Relaxed surfaces of Li2Te2O5 (P21/c)

Miller indices refer to the conventional cell with roughly a = 10.4 Å, b = 4.8 Å, c = 12.1 Å, beta = 122.4°. A slab's termination, or an adsorbate's site, needn't be the most stable one. Unless it was free, the lattice is the bulk crystal's, which may come from another functional.

A (100) slab (16 Li, 40 O and 16 Te atoms), relaxed in r2SCAN:
72
Lattice="4.7921 0 0 0 12.1205 0 0 0 29.6456" pbc="T T F"
O 2.358 4.489 7.15
O 0.038 10.549 7.15
Te 0.847 0.113 7.796
Te 3.208 2.841 7.795
Te 1.549 6.174 7.796
Te 3.98 8.902 7.795
O 3.957 0.732 8.375
O 1.547 2.19 8.407
O 3.231 6.792 8.375
O 0.849 8.25 8.407
O 3.724 3.518 9.445
O 1.016 5.501 9.443
O 3.464 9.579 9.445
O 1.38 11.562 9.443
Li 0.873 3.505 9.762
Li 3.823 5.511 9.765
Li 1.523 9.565 9.762
Li 3.365 11.572 9.765
Li 1.408 0.548 11.076
Li 3.276 2.544 11.086
Li 0.988 6.608 11.076
Li 3.912 8.605 11.086
O 3.401 0.552 11.405
O 1.318 2.525 11.39
O 3.787 6.613 11.405
O 1.078 8.586 11.39
O 3.969 3.876 12.451
O 1.579 5.333 12.484
O 3.219 9.936 12.451
O 0.817 11.394 12.484
Te 0.843 3.207 13.055
Te 3.271 5.929 13.052
Te 1.553 9.267 13.055
Te 3.917 11.989 13.052
O 4.744 1.571 13.715
O 2.444 7.631 13.715
O 0.048 4.009 15.93
O 2.348 10.069 15.93
Te 3.949 2.373 16.59
Te 0.875 5.711 16.594
Te 3.239 8.433 16.59
Te 1.521 11.771 16.594
O 3.213 0.246 17.161
O 0.823 1.704 17.195
O 3.975 6.307 17.161
O 1.573 7.764 17.195
O 1.391 5.027 18.24
O 1.005 11.088 18.24
O 3.474 3.054 18.255
O 3.714 9.114 18.255
Li 1.516 3.035 18.559
Li 3.385 5.031 18.57
Li 0.88 9.096 18.559
Li 3.804 11.092 18.57
Li 0.969 0.068 19.88
Li 3.919 2.075 19.884
Li 1.427 6.128 19.88
Li 3.269 8.135 19.884
O 3.776 0.078 20.203
O 1.068 2.061 20.2
O 3.412 6.138 20.203
O 1.328 8.121 20.2
O 3.245 3.39 21.239
O 3.943 9.45 21.239
O 0.835 4.848 21.271
O 1.561 10.908 21.271
Te 3.945 5.466 21.85
Te 3.243 11.527 21.85
Te 1.584 2.738 21.85
Te 0.812 8.798 21.85
O 2.434 1.09 22.495
O 4.754 7.151 22.495
